Relaxed structures: SnSe2 on WSeS

In the stack, the two sheets are strained by up to about 3% to share a cell.

The stack (S4Se10Sn3W4), relaxed in r2SCAN+rVV10:
21
Lattice="6.5458 0 0 -3.2729 5.6689 0 0 0 23.8114" pbc="T T F"
Se 0 1.89 7.012
Se 3.273 1.89 7.013
Se -1.636 4.724 7.012
Se 1.636 4.724 7.012
W 3.272 0.001 8.702
W -1.636 2.834 8.702
W 1.638 2.835 8.701
W -3.273 5.668 8.701
S 0.004 1.889 10.213
S 3.274 1.89 10.223
S -1.638 4.721 10.22
S 1.633 4.727 10.218
Se 2.494 0.172 13.639
Se -0.786 2.061 13.644
Se 2.495 3.947 13.64
Sn 0.31 0.169 15.232
Sn 3.583 2.06 15.231
Sn 0.309 3.95 15.232
Se 4.674 0.169 16.822
Se 1.399 2.059 16.822
Se -1.872 3.95 16.823
